Relaxed structures from a DFT study of Ni on Se's site in free-standing monolayer InSe

They can include metastable forms and reference structures, such as a clean host or a free molecule. Learned potentials proposed many of the starting structures, and made any amorphous part.

A slab (In72NiSe71, charge -2, net moment 2 μB), relaxed in r2SCAN+rVV10:
144
Lattice="24.0428 0 0 -12.0214 20.8217 0 0 0 21" pbc="T T F"
Se 8 2.313 7.729
Se 12.019 2.309 7.708
Se 16.036 2.312 7.726
Se 5.992 5.773 7.734
Se 10.011 5.781 7.705
Se 14.028 5.781 7.704
Se 18.048 5.773 7.732
Se -4.004 9.243 7.728
Se 4 9.241 7.729
Se 8.009 9.249 7.705
Se 16.031 9.249 7.703
Se 12.02 9.253 7.695
Se -6.01 12.724 7.708
Se -2.004 12.716 7.725
Se 2.001 12.716 7.726
Se 6.006 12.724 7.708
Se 10.018 12.728 7.703
Se 14.022 12.728 7.704
Se -8.021 16.202 7.728
Se -4.014 16.198 7.726
Se -0.002 16.193 7.724
Se 4.01 16.197 7.725
Se 8.017 16.201 7.726
Se 12.02 16.214 7.731
Se -2.012 19.666 7.726
Se 2.007 19.665 7.725
Se 3.973 2.313 7.775
Se 20.061 2.31 7.763
Se -1.988 5.76 7.766
Se 1.986 5.753 7.775
Se -0.001 9.227 7.764
Se -10.029 19.689 7.764
Se -6.034 19.677 7.763
Se 6.029 19.675 7.761
Se 10.026 19.687 7.761
Se -0.003 2.311 7.917
In 8 0.004 9.013
In 12.019 0 8.992
In 16.038 0.004 9.01
In 5.971 3.452 9.022
In 10.009 3.464 8.983
In 14.03 3.464 8.982
In 18.067 3.451 9.017
In -3.974 6.915 9.019
In 3.972 6.915 9.022
In 7.995 6.929 8.984
In 12.02 6.936 8.97
In 16.044 6.929 8.982
In -6.005 10.406 8.982
In -2.004 10.395 9.011
In 2 10.395 9.012
In 6.001 10.405 8.983
In 10.014 10.411 8.97
In 14.026 10.411 8.97
In -8.015 13.888 8.982
In -4.01 13.879 8.992
In -0.002 13.874 8.997
In 4.006 13.879 8.992
In 8.012 13.888 8.982
In 12.02 13.9 8.981
In -10.023 17.392 9.019
In -6.024 17.359 9.011
In -2.01 17.352 8.997
In 2.006 17.352 8.997
In 6.02 17.357 9.01
In 10.019 17.391 9.017
In 3.97 0.02 9.072
In 20.069 0.019 9.067
In -0.001 6.897 9.072
In 2.01 3.473 9.24
In 22.019 3.478 9.223
In 12.018 20.798 9.219
In 8.01 0.005 11.797
In 12.02 0 11.777
In 16.029 0.005 11.795
In 18.041 3.45 11.801
In 6.001 3.451 11.806
In 10.022 3.466 11.765
In 14.019 3.466 11.764
In -3.985 6.937 11.803
In 3.985 6.94 11.806
In 8.003 6.934 11.766
In 12.02 6.939 11.753
In 16.037 6.934 11.764
In -6.011 10.415 11.764
In -2.009 10.404 11.796
In 2.006 10.404 11.797
In 6.009 10.416 11.765
In 10.016 10.41 11.753
In 14.024 10.41 11.753
In -8.01 13.878 11.765
In -4.009 13.879 11.777
In -0.002 13.877 11.781
In 4.006 13.879 11.777
In 8.008 13.878 11.764
In 12.02 13.892 11.764
In -6.019 17.35 11.796
In 6.016 17.349 11.794
In -10.009 17.372 11.803
In -2.007 17.351 11.782
In 2.004 17.351 11.781
In 10.005 17.37 11.801
In 3.973 0.018 11.867
In 20.066 0.017 11.863
In -0.001 6.901 11.868
In -0.003 0.206 12.047
In -1.826 3.365 12.053
In 1.825 3.367 12.075
Se 12.021 2.314 13.048
Se 10.024 5.788 13.033
Se 14.017 5.788 13.032
Se 8.021 9.257 13.033
Se 12.02 9.253 13.028
Se 16.019 9.256 13.032
Se -6.014 12.722 13.047
Se 6.011 12.723 13.047
Se 10.018 12.715 13.032
Se 14.022 12.715 13.032
Se 8.057 2.317 13.065
Se 15.985 2.317 13.062
Se 19.934 2.301 13.148
Se 6.025 5.792 13.057
Se 18.017 5.79 13.052
Se -4.034 9.285 13.063
Se -0.002 9.284 13.072
Se 4.032 9.288 13.065
Se -2.007 12.734 13.056
Se 2.004 12.734 13.057
Se -8 16.155 13.063
Se -4 16.186 13.056
Se -0.002 16.193 13.052
Se 3.997 16.186 13.056
Se 7.996 16.155 13.062
Se 12.019 16.179 13.052
Se -5.985 19.648 13.072
Se 5.983 19.648 13.068
Se 9.957 19.584 13.148
Se -1.995 19.66 13.057
Se 1.992 19.659 13.056
Se 4.111 2.3 13.155
Se -2.045 5.871 13.153
Se 2.043 5.879 13.156
Se -9.963 19.586 13.151
Ni -0.006 2.308 13.305

A slab (In72NiSe71, charge -2, net moment 2 μB), relaxed in r2SCAN+rVV10:
144
Lattice="24.0428 0 0 -12.0214 20.8217 0 0 0 21" pbc="T T F"
Se 8.003 2.315 7.729
Se 12.021 2.312 7.707
Se 16.038 2.315 7.728
Se 5.994 5.776 7.732
Se 10.014 5.784 7.704
Se 14.031 5.784 7.703
Se 18.051 5.775 7.734
Se -4.003 9.249 7.729
Se 4.002 9.247 7.728
Se 8.011 9.252 7.704
Se 12.022 9.256 7.695
Se 16.033 9.252 7.704
Se -6.008 12.729 7.71
Se -2.003 12.721 7.727
Se 2.002 12.72 7.727
Se 6.008 12.728 7.708
Se 10.02 12.731 7.706
Se 14.024 12.731 7.707
Se -8.02 16.207 7.732
Se -4.013 16.201 7.729
Se 0 16.197 7.726
Se 4.012 16.201 7.727
Se 8.021 16.206 7.729
Se 12.022 16.215 7.734
Se -2.01 19.669 7.727
Se 2.009 19.669 7.726
Se 3.976 2.314 7.771
Se 20.06 2.308 7.757
Se -1.986 5.769 7.757
Se 1.989 5.759 7.771
Se 0 9.232 7.765
Se -10.036 19.696 7.777
Se -6.033 19.679 7.765
Se 6.033 19.679 7.764
Se 10.037 19.694 7.777
Se -0.002 2.318 7.925
In 8.001 0.008 9.013
In 12.022 0.003 8.992
In 16.041 0.007 9.012
In 5.973 3.455 9.019
In 10.011 3.468 8.982
In 14.031 3.468 8.982
In 18.071 3.452 9.018
In -3.971 6.92 9.018
In 3.975 6.919 9.019
In 7.998 6.932 8.982
In 12.023 6.939 8.97
In 16.047 6.932 8.982
In -6.004 10.41 8.984
In -2.002 10.4 9.013
In 2.003 10.399 9.013
In 6.004 10.409 8.982
In 10.016 10.414 8.971
In 14.029 10.413 8.971
In -8.014 13.892 8.986
In -4.008 13.882 8.995
In 0 13.879 8.999
In 4.008 13.883 8.993
In 8.014 13.891 8.984
In 12.022 13.903 8.985
In -10.022 17.394 9.023
In -6.022 17.362 9.015
In -2.007 17.356 8.999
In 2.008 17.356 8.998
In 6.022 17.361 9.013
In 10.022 17.393 9.022
In 3.971 0.023 9.073
In 20.072 0.023 9.07
In 0 6.9 9.07
In 2.017 3.481 9.236
In 22.012 3.489 9.215
In 12.021 20.814 9.245
In 8.012 0.008 11.798
In 12.022 0.003 11.778
In 16.031 0.008 11.796
In 6 3.453 11.803
In 10.024 3.469 11.765
In 14.021 3.469 11.765
In 18.048 3.452 11.802
In -3.981 6.941 11.802
In 3.987 6.944 11.802
In 8.005 6.936 11.765
In 12.023 6.942 11.753
In 16.04 6.937 11.765
In -6.01 10.419 11.767
In -2.007 10.408 11.798
In 2.008 10.408 11.797
In 6.011 10.42 11.765
In 10.018 10.413 11.754
In 14.026 10.412 11.755
In -8.007 13.88 11.768
In -4.007 13.882 11.78
In 0 13.881 11.783
In 4.008 13.883 11.779
In 8.009 13.88 11.766
In 12.022 13.895 11.768
In -10.006 17.371 11.806
In -6.017 17.353 11.8
In -2.005 17.354 11.784
In 2.005 17.354 11.783
In 6.018 17.353 11.797
In 10.007 17.369 11.805
In 3.979 0.019 11.868
In 20.067 0.023 11.866
In -0.001 6.905 11.866
In -1.831 3.375 12.043
In -0.004 0.21 12.077
In 1.825 3.373 12.067
Se 12.023 2.317 13.048
Se 10.025 5.791 13.032
Se 14.019 5.791 13.033
Se 8.022 9.259 13.032
Se 12.022 9.256 13.029
Se 16.022 9.258 13.034
Se 6.012 12.725 13.049
Se 10.019 12.718 13.033
Se 14.025 12.717 13.034
Se 8.058 2.321 13.063
Se 15.989 2.322 13.061
Se 6.025 5.794 13.054
Se 18.02 5.793 13.051
Se -4.032 9.289 13.063
Se 0.001 9.287 13.072
Se 4.034 9.291 13.064
Se -6.011 12.725 13.051
Se -2.005 12.738 13.06
Se 2.006 12.738 13.058
Se -7.997 16.156 13.067
Se -3.998 16.189 13.059
Se 0.001 16.197 13.055
Se 3.999 16.19 13.058
Se 7.997 16.156 13.066
Se 12.022 16.18 13.058
Se -5.981 19.651 13.076
Se -1.992 19.663 13.058
Se 1.994 19.663 13.058
Se 5.984 19.652 13.072
Se 4.109 2.305 13.153
Se 19.938 2.305 13.156
Se -2.043 5.877 13.156
Se 2.045 5.883 13.152
Se -9.956 19.585 13.153
Se 9.953 19.582 13.153
Ni -0.011 2.327 13.305

A slab (In72NiSe71, charge -2), relaxed in HSE06:
144
Lattice="24.2335 0 0 -12.1167 20.9868 0 0 0 21" pbc="T T F"
Se 8.093 2.333 7.732
Se 12.129 2.325 7.718
Se 16.166 2.323 7.743
Se 6.071 5.837 7.729
Se 10.119 5.839 7.716
Se 14.161 5.832 7.732
Se 4.047 9.339 7.732
Se 8.097 9.341 7.716
Se 12.14 9.341 7.729
Se 2.007 12.812 7.747
Se 6.058 12.839 7.717
Se 10.113 12.845 7.732
Se -0.019 16.312 7.746
Se 4.024 16.316 7.74
Se 8.075 16.336 7.743
Se -2.037 19.817 7.747
Se 2.007 19.811 7.74
Se 20.211 2.307 7.769
Se 4.037 2.35 7.758
Se -1.994 5.799 7.788
Se 2.034 5.818 7.758
Se 18.207 5.816 7.772
Se -4.032 9.297 7.782
Se 0.001 9.298 7.778
Se 16.174 9.327 7.755
Se -6.065 12.821 7.773
Se -2.031 12.81 7.755
Se 14.145 12.841 7.755
Se -8.1 16.344 7.782
Se -4.058 16.321 7.755
Se 12.121 16.357 7.772
Se -6.083 19.836 7.778
Se 6.058 19.82 7.773
Se 10.084 19.847 7.768
Se -10.111 19.858 7.788
Se 0.093 2.385 7.875
In 8.058 0.013 9.008
In 12.105 -0.001 8.986
In 6.043 3.491 8.987
In 10.108 3.5 8.969
In 14.148 3.491 8.977
In 18.212 3.468 9.015
In 4.026 6.985 8.987
In 8.084 6.999 8.968
In 12.136 7 8.974
In 16.189 6.983 9.001
In -6.037 10.481 9.023
In -2.009 10.47 9.02
In 2.021 10.469 9.008
In 6.066 10.501 8.969
In 10.111 10.507 8.973
In 14.155 10.504 8.996
In -8.078 14.015 9.023
In -4.04 13.99 9.012
In -0.01 13.977 9.001
In 4.033 13.981 8.986
In 8.078 14.004 8.977
In 12.123 14.026 9.001
In -6.073 17.509 9.02
In -2.037 17.487 9.001
In 2.006 17.481 8.993
In 6.05 17.486 9.001
In 10.09 17.535 9.015
In 4.033 20.98 9.001
In -0.015 0.047 9.129
In 20.206 0.006 9.069
In 4.011 0.058 9.051
In -1.985 3.461 9.13
In 0.036 6.942 9.051
In -3.985 6.95 9.051
In -10.109 17.558 9.051
In 2.112 3.551 9.311
In 8.048 0.019 11.809
In 6.094 3.503 11.783
In 10.124 3.502 11.765
In 14.128 3.491 11.773
In 18.158 3.456 11.814
In 4.061 7.023 11.783
In 8.099 7.007 11.765
In 12.14 7.004 11.771
In 16.191 6.984 11.798
In -6.028 10.468 11.822
In -2.011 10.462 11.817
In 2.021 10.458 11.809
In 6.076 10.514 11.764
In 10.116 10.509 11.771
In 14.158 10.505 11.794
In -8.085 14.03 11.822
In -4.043 13.988 11.81
In -0.016 13.971 11.8
In 4.024 13.969 11.786
In 8.068 13.986 11.773
In 12.125 14.027 11.798
In -6.081 17.511 11.817
In -2.044 17.485 11.8
In 1.992 17.473 11.791
In 6.027 17.461 11.799
In 10.052 17.494 11.813
In -0.027 20.984 11.786
In 3.999 20.973 11.8
In 3.976 0.08 11.86
In 23.936 0.322 11.925
In 22.347 3.078 11.927
In -3.942 6.878 11.853
In 0.038 6.901 11.86
In -10.15 17.631 11.853
In 8.029 20.958 11.884
In 1.911 3.435 12.244
Se 12.121 2.329 13.037
Se 8.15 2.351 13.043
Se 10.125 5.841 13.017
Se 14.145 5.828 13.028
Se 6.105 5.857 13.023
Se 8.102 9.346 13.016
Se 12.131 9.335 13.03
Se 4.092 9.38 13.043
Se 2.007 12.812 13.044
Se 6.058 12.83 13.037
Se 10.101 12.833 13.028
Se -0.025 16.308 13.047
Se 3.998 16.293 13.045
Se -2.038 19.816 13.044
Se 1.973 19.8 13.045
Se 16.094 2.315 13.051
Se -1.956 5.661 13.059
Se 18.178 5.804 13.061
Se -4.021 9.276 13.062
Se -0.001 9.308 13.056
Se 16.16 9.321 13.055
Se -6.065 12.821 13.057
Se -2.031 12.813 13.061
Se 14.133 12.832 13.055
Se -4.055 16.319 13.061
Se 8.033 16.278 13.051
Se 12.096 16.338 13.06
Se -8.114 16.364 13.062
Se -6.076 19.829 13.056
Se 5.965 19.767 13.069
Se -10.211 19.96 13.059
Se 4.25 2.334 13.168
Se 20.038 2.273 13.15
Se 2.127 6.011 13.168
Se 9.967 19.714 13.15
Ni 0.001 2.33 13.284

A slab (In72NiSe71), relaxed in r2SCAN+rVV10:
144
Lattice="24.0428 0 0 -12.0214 20.8217 0 0 0 21" pbc="T T F"
Se 0.003 2.307 7.66
Se 4.005 2.305 7.823
Se 20.036 2.304 7.822
Se -0.001 9.285 7.837
Se -9.993 19.646 7.802
Se 9.995 19.647 7.801
Se -5.991 19.652 7.844
Se 5.992 19.653 7.841
Se 8.009 2.315 7.896
Se 12.021 2.318 7.907
Se 16.035 2.316 7.894
Se -1.976 5.757 7.859
Se 1.975 5.755 7.859
Se 6.013 5.776 7.878
Se 10.017 5.78 7.907
Se 14.026 5.781 7.907
Se 18.03 5.776 7.876
Se 8.011 9.248 7.903
Se 12.022 9.246 7.911
Se 16.032 9.248 7.903
Se -3.999 9.253 7.896
Se 3.998 9.25 7.896
Se -6.01 12.714 7.901
Se -2.004 12.728 7.895
Se 2.004 12.728 7.894
Se 6.01 12.714 7.899
Se 10.017 12.714 7.897
Se 14.027 12.714 7.898
Se -8.01 16.182 7.877
Se -4.001 16.188 7.885
Se 0 16.195 7.892
Se 4.002 16.189 7.882
Se 8.012 16.183 7.876
Se 12.022 16.179 7.854
Se -1.999 19.665 7.888
Se 1.999 19.666 7.887
In 0.001 0.032 9.001
In -1.947 3.394 9.085
In 1.951 3.396 9.098
In 5.975 3.453 9.145
In 18.067 3.454 9.144
In -3.979 6.909 9.106
In 3.977 6.907 9.109
In 0.001 6.973 9.109
In -10.024 17.361 9.118
In -6.01 17.354 9.144
In 6.011 17.355 9.141
In 10.025 17.362 9.118
In -8.006 20.813 9.097
In 8.007 20.812 9.096
In 12.022 -0.001 9.17
In 10.009 3.465 9.181
In 14.034 3.465 9.18
In 8.006 6.932 9.174
In 12.021 6.932 9.186
In 16.037 6.932 9.173
In -6.006 10.402 9.177
In -1.989 10.412 9.16
In 1.989 10.411 9.159
In 6.005 10.402 9.177
In 10.015 10.405 9.18
In 14.028 10.405 9.181
In -8.014 13.88 9.17
In -4.009 13.882 9.169
In 0 13.885 9.169
In 4.009 13.883 9.167
In 8.015 13.88 9.168
In 12.022 13.883 9.16
In -2.005 17.353 9.165
In 2.006 17.353 9.163
In -4.013 20.813 9.152
In 4.014 20.814 9.15
In 0.004 0.321 11.808
In 3.994 0.005 11.882
In 7.991 0.002 11.937
In 16.052 0.003 11.936
In 20.049 0.005 11.881
In -1.665 3.232 11.88
In 1.642 3.208 11.891
In 5.899 3.462 11.929
In 18.14 3.465 11.929
In -3.96 6.886 11.885
In 3.953 6.88 11.888
In 0 7.045 11.898
In -1.998 10.416 11.949
In 1.996 10.415 11.948
In 4.014 13.89 11.95
In 12.02 13.898 11.946
In -10.057 17.417 11.902
In -6.023 17.366 11.929
In 2.011 17.361 11.949
In 6.023 17.367 11.926
In 10.058 17.421 11.902
In 12.021 0.003 11.954
In 9.987 3.464 11.966
In 14.053 3.464 11.965
In 7.991 6.927 11.959
In 12.019 6.93 11.971
In 16.048 6.928 11.959
In -6 10.396 11.962
In 5.996 10.394 11.962
In 10.011 10.409 11.965
In 14.027 10.409 11.966
In -8.024 13.9 11.955
In -4.014 13.89 11.952
In 0 13.889 11.954
In 8.023 13.902 11.953
In -2.01 17.361 11.951
Ni -0.004 4.813 13.016
Se 3.836 2.31 13.142
Se 20.203 2.311 13.141
Se -10.112 19.783 13.105
Se 10.115 19.788 13.103
Se 7.938 2.321 13.2
Se 12.02 2.319 13.225
Se 16.102 2.321 13.199
Se 5.959 5.774 13.206
Se 10 5.779 13.238
Se 14.039 5.779 13.237
Se 18.08 5.776 13.206
Se -3.98 9.198 13.197
Se 3.976 9.195 13.196
Se 8.003 9.244 13.234
Se 16.036 9.244 13.235
Se 12.019 9.251 13.237
Se -6.015 12.724 13.224
Se -2.009 12.728 13.225
Se 2.009 12.728 13.224
Se 6.014 12.724 13.222
Se 10.02 12.734 13.227
Se 14.019 12.734 13.227
Se -8.052 16.243 13.191
Se -4.024 16.208 13.219
Se 0.001 16.206 13.224
Se 4.025 16.208 13.216
Se 8.052 16.245 13.188
Se 12.021 16.227 13.2
Se -6.046 19.679 13.203
Se -2.018 19.678 13.22
Se 2.019 19.679 13.218
Se 6.046 19.679 13.202
Se -2.051 5.673 13.339
Se 2.046 5.664 13.34
Se -0.001 9.274 13.262

A slab (In72NiSe71), relaxed in HSE06:
144
Lattice="24.2335 0 0 -12.1167 20.9868 0 0 0 21" pbc="T T F"
Se 0.001 2.337 7.677
Se 4.039 2.324 7.845
Se 20.193 2.324 7.846
Se -10.074 19.807 7.828
Se 10.075 19.808 7.827
Se 8.072 2.334 7.918
Se 12.116 2.336 7.928
Se 16.16 2.335 7.917
Se -1.988 5.811 7.885
Se 1.988 5.809 7.885
Se 6.059 5.822 7.902
Se 10.095 5.826 7.929
Se 14.137 5.827 7.929
Se 18.174 5.823 7.903
Se -4.031 9.326 7.92
Se 0 9.35 7.876
Se 4.03 9.326 7.918
Se 8.075 9.321 7.924
Se 12.117 9.32 7.931
Se 16.159 9.322 7.926
Se -6.058 12.816 7.921
Se -2.02 12.826 7.917
Se 2.019 12.826 7.916
Se 6.057 12.816 7.919
Se 10.096 12.816 7.916
Se 14.138 12.816 7.918
Se -8.075 16.314 7.899
Se -4.034 16.317 7.905
Se 0 16.323 7.913
Se 4.033 16.317 7.902
Se 8.076 16.315 7.897
Se 12.117 16.311 7.879
Se -6.04 19.81 7.869
Se -2.015 19.821 7.908
Se 2.015 19.821 7.908
Se 6.04 19.81 7.867
In 0 0.047 8.989
In -1.968 3.429 9.089
In 1.969 3.429 9.093
In 6.026 3.481 9.148
In 18.207 3.482 9.148
In -4.009 6.966 9.111
In 0 7.023 9.136
In 4.009 6.966 9.109
In -10.104 17.501 9.121
In -6.057 17.492 9.144
In 6.056 17.492 9.142
In 10.104 17.501 9.12
In -8.069 20.981 9.102
In 8.069 20.981 9.1
In 12.117 -0.002 9.169
In 10.09 3.492 9.18
In 14.143 3.492 9.18
In 8.07 6.988 9.175
In 12.116 6.988 9.185
In 16.163 6.988 9.176
In -6.055 10.486 9.179
In -2.006 10.494 9.167
In 2.007 10.494 9.165
In 6.054 10.486 9.176
In 10.095 10.489 9.177
In 14.138 10.489 9.179
In -8.078 13.991 9.167
In -4.04 13.992 9.168
In 0 13.994 9.169
In 4.04 13.992 9.165
In 8.078 13.991 9.165
In 12.116 13.993 9.158
In -2.021 17.49 9.163
In 2.021 17.49 9.162
In -4.043 20.98 9.153
In 4.043 20.98 9.152
In 0.004 0.295 11.814
In 4.024 0.007 11.9
In 20.211 0.007 11.899
In -1.7 3.276 11.9
In 1.692 3.263 11.902
In 5.954 3.488 11.948
In 18.277 3.489 11.948
In -3.994 6.938 11.904
In 3.993 6.937 11.902
In 0.001 7.079 11.941
In -6.07 17.502 11.944
In 6.07 17.503 11.941
In -10.134 17.554 11.92
In 10.135 17.556 11.919
In 8.056 0.001 11.953
In 12.117 0.002 11.968
In 16.178 0.002 11.952
In 10.07 3.491 11.98
In 14.162 3.491 11.98
In 8.057 6.982 11.975
In 12.116 6.986 11.985
In 16.176 6.982 11.976
In -6.046 10.477 11.979
In -2.013 10.492 11.969
In 2.013 10.493 11.967
In 6.045 10.477 11.976
In 10.093 10.492 11.977
In 14.14 10.492 11.978
In -8.086 14.009 11.967
In -4.044 13.997 11.966
In 0 13.994 11.968
In 4.044 13.997 11.963
In 8.086 14.01 11.965
In 12.117 14.008 11.958
In -2.026 17.495 11.963
In 2.026 17.496 11.962
Ni -0.002 4.821 13.044
Se 3.879 2.325 13.143
Se 20.354 2.326 13.141
Se -10.19 19.939 13.105
Se 10.192 19.941 13.103
Se 8.009 2.337 13.195
Se 12.116 2.334 13.219
Se 16.223 2.337 13.195
Se 6.01 5.818 13.201
Se 10.083 5.825 13.23
Se 14.149 5.825 13.231
Se 18.222 5.818 13.202
Se -4.013 9.27 13.194
Se 4.013 9.27 13.192
Se 8.069 9.318 13.226
Se 12.116 9.326 13.229
Se 16.163 9.318 13.228
Se -6.063 12.825 13.216
Se -2.024 12.826 13.219
Se 2.025 12.827 13.218
Se 6.063 12.825 13.214
Se 10.101 12.835 13.217
Se 14.131 12.835 13.218
Se -4.054 16.334 13.21
Se 0.001 16.331 13.214
Se 4.055 16.334 13.208
Se -8.113 16.369 13.185
Se 8.114 16.37 13.182
Se 12.116 16.355 13.193
Se -6.093 19.833 13.195
Se -2.033 19.831 13.212
Se 2.034 19.831 13.211
Se 6.094 19.833 13.193
Se -2.059 5.714 13.323
Se 2.059 5.707 13.317
Se 0.001 9.344 13.26

A slab (In72NiSe71, charge +2), relaxed in HSE06:
144
Lattice="24.2335 0 0 -12.1167 20.9868 0 0 0 21" pbc="T T F"
Se 0.001 2.332 7.77
Se 4.098 2.318 7.903
Se 8.101 2.328 7.889
Se 12.117 2.335 7.911
Se 16.132 2.328 7.889
Se 20.136 2.318 7.908
Se 6.084 5.845 7.888
Se 10.104 5.831 7.908
Se 14.129 5.831 7.908
Se 18.149 5.845 7.889
Se -2.036 5.888 7.907
Se 2.037 5.887 7.903
Se -4.047 9.35 7.888
Se 4.047 9.349 7.888
Se 8.082 9.333 7.908
Se 12.117 9.328 7.918
Se 16.151 9.333 7.908
Se 0 9.379 7.854
Se -6.061 12.824 7.91
Se -2.023 12.833 7.902
Se 2.023 12.833 7.902
Se 6.061 12.824 7.91
Se 10.095 12.819 7.908
Se 14.139 12.819 7.908
Se -8.062 16.306 7.888
Se -4.034 16.317 7.902
Se 0 16.323 7.912
Se 4.034 16.317 7.902
Se 8.062 16.306 7.888
Se 12.117 16.293 7.888
Se -10.056 19.778 7.906
Se -6.014 19.796 7.855
Se -2.011 19.82 7.902
Se 2.011 19.82 7.902
Se 6.013 19.795 7.855
Se 10.056 19.778 7.907
In 2.032 3.505 8.966
In 22.205 3.504 8.966
In 12.117 20.976 8.967
In 6.127 3.527 9.142
In 18.105 3.528 9.142
In 4.098 7.041 9.141
In 20.134 7.042 9.142
In 0.002 7.084 9.112
In 10.088 17.414 9.142
In 14.146 17.415 9.142
In -8.001 20.944 9.113
In 8.001 20.942 9.113
In 12.116 0.004 9.162
In 10.108 3.505 9.167
In 14.124 3.505 9.168
In 8.106 7.012 9.165
In 12.116 6.999 9.171
In 16.127 7.012 9.165
In -2.025 10.511 9.15
In 2.026 10.51 9.15
In 6.07 10.499 9.167
In 10.1 10.492 9.171
In 14.133 10.492 9.171
In 18.163 10.5 9.167
In -4.042 13.99 9.162
In 0 13.991 9.157
In 4.042 13.989 9.162
In 8.078 13.978 9.167
In 12.117 13.958 9.165
In 16.155 13.978 9.167
In -6.047 17.476 9.151
In -2.019 17.489 9.157
In 2.019 17.489 9.157
In 6.047 17.475 9.151
In -4.021 20.984 9.151
In 4.021 20.984 9.151
In 0.001 0.13 11.802
In -1.906 3.433 11.802
In 1.91 3.435 11.8
In 6.096 3.53 11.944
In 18.135 3.53 11.944
In 4.085 7.012 11.944
In 20.147 7.014 11.944
In 0.001 7.055 11.908
In 10.106 17.439 11.944
In 14.128 17.439 11.944
In -8.026 20.959 11.909
In 8.026 20.957 11.909
In 8.083 0.001 11.953
In 12.117 0.003 11.964
In 16.15 0.001 11.953
In 10.098 3.503 11.97
In 14.135 3.503 11.971
In 8.101 7.009 11.967
In 12.116 6.997 11.974
In 16.132 7.01 11.967
In -2.023 10.498 11.952
In 2.023 10.498 11.952
In 6.063 10.492 11.97
In 10.098 10.493 11.974
In 14.135 10.493 11.974
In 18.17 10.492 11.97
In -4.042 13.99 11.963
In 0 13.988 11.959
In 4.042 13.99 11.963
In 8.082 13.988 11.97
In 12.117 13.964 11.967
In 16.152 13.988 11.97
In -6.056 17.484 11.953
In -2.023 17.491 11.959
In 2.022 17.491 11.959
In 6.056 17.484 11.953
Se 3.962 2.346 13.05
Se 20.271 2.346 13.046
Se -1.993 5.757 13.047
Se 1.993 5.757 13.05
Se -10.147 19.88 13.048
Se 10.147 19.881 13.047
Ni 0.003 2.333 13.077
Se 8.063 2.328 13.219
Se 12.116 2.333 13.22
Se 16.169 2.328 13.219
Se 6.063 5.833 13.217
Se 10.097 5.828 13.23
Se 14.136 5.828 13.23
Se 18.169 5.834 13.217
Se -4.029 9.318 13.219
Se 0 9.327 13.214
Se 4.028 9.317 13.218
Se 8.076 9.328 13.23
Se 12.117 9.328 13.227
Se 16.157 9.329 13.23
Se -6.059 12.825 13.219
Se -2.02 12.819 13.21
Se 2.02 12.819 13.21
Se 6.059 12.825 13.219
Se 10.096 12.826 13.23
Se 14.138 12.827 13.23
Se -8.081 16.337 13.219
Se -4.044 16.326 13.211
Se 0 16.323 13.203
Se 4.044 16.325 13.211
Se 8.081 16.337 13.219
Se 12.117 16.316 13.217
Se -6.059 19.821 13.215
Se -2.024 19.824 13.211
Se 2.024 19.824 13.211
Se 6.059 19.821 13.215
